Relaxed surfaces of Ba5Ta6O18 (P4/mmm)

Miller indices refer to the conventional cell with roughly a = 5.7 Å, c = 12.2 Å. A slab's termination, or an adsorbate's site, needn't be the most stable one. Unless it was free, the lattice is the bulk crystal's, which may come from another functional.

A (001) slab with Ba2Ta2O8 beyond the crystal's formula (Ba7O26Ta8), relaxed in r2SCAN:
41
Lattice="5.7385 0 0 0 5.7385 0 0 0 32.2446" pbc="T T F"
Ba 0 0 7.923
O 2.869 0 8.075
O 0 2.869 8.075
Ta 2.869 0 9.891
Ta 0 2.869 9.891
O 1.398 1.398 10.086
O 4.34 1.398 10.086
O 1.398 4.34 10.086
O 4.34 4.34 10.086
Ba 2.869 2.869 11.999
Ba 0 0 12.107
O 2.869 0 12.124
O 0 2.869 12.124
Ta 2.869 0 14.136
O 1.46 1.46 14.083
O 4.279 1.46 14.083
Ta 0 2.869 14.136
O 1.46 4.279 14.083
O 4.279 4.279 14.083
O 2.869 0 16.122
O 0 2.869 16.122
Ba 2.869 2.869 16.122
Ta 2.869 0 18.109
Ta 0 2.869 18.109
O 1.46 1.46 18.161
O 4.279 1.46 18.161
O 1.46 4.279 18.161
O 4.279 4.279 18.161
Ba 0 0 20.137
O 2.869 0 20.121
O 0 2.869 20.121
Ba 2.869 2.869 20.246
O 1.398 1.398 22.159
O 4.34 1.398 22.159
O 1.398 4.34 22.159
O 4.34 4.34 22.159
Ta 2.869 0 22.354
Ta 0 2.869 22.354
O 2.869 0 24.17
O 0 2.869 24.17
Ba 0 0 24.322

A (001) slab with BaO2 beyond the crystal's formula (Ba6O20Ta6), relaxed in r2SCAN:
32
Lattice="5.7385 0 0 0 5.7385 0 0 0 27.9979" pbc="T T F"
Ba 2.869 2.869 7.784
O 2.869 0 7.928
O 0 2.869 7.928
Ta 2.869 0 9.741
Ta 0 2.869 9.741
O 1.468 1.468 9.957
O 4.27 1.468 9.957
O 1.468 4.27 9.957
O 4.27 4.27 9.957
Ba 0 0 11.853
Ba 2.869 2.869 11.921
O 2.869 0 12.006
O 0 2.869 12.006
Ta 2.869 0 13.999
O 1.432 1.432 13.999
O 4.307 1.432 13.999
Ta 0 2.869 13.999
O 1.432 4.307 13.999
O 4.307 4.307 13.999
O 2.869 0 15.992
O 0 2.869 15.992
Ba 0 0 16.144
Ba 2.869 2.869 16.077
O 1.468 1.468 18.041
O 4.27 1.468 18.041
O 1.468 4.27 18.041
O 4.27 4.27 18.041
Ta 2.869 0 18.257
Ta 0 2.869 18.257
O 2.869 0 20.07
O 0 2.869 20.07
Ba 2.869 2.869 20.213
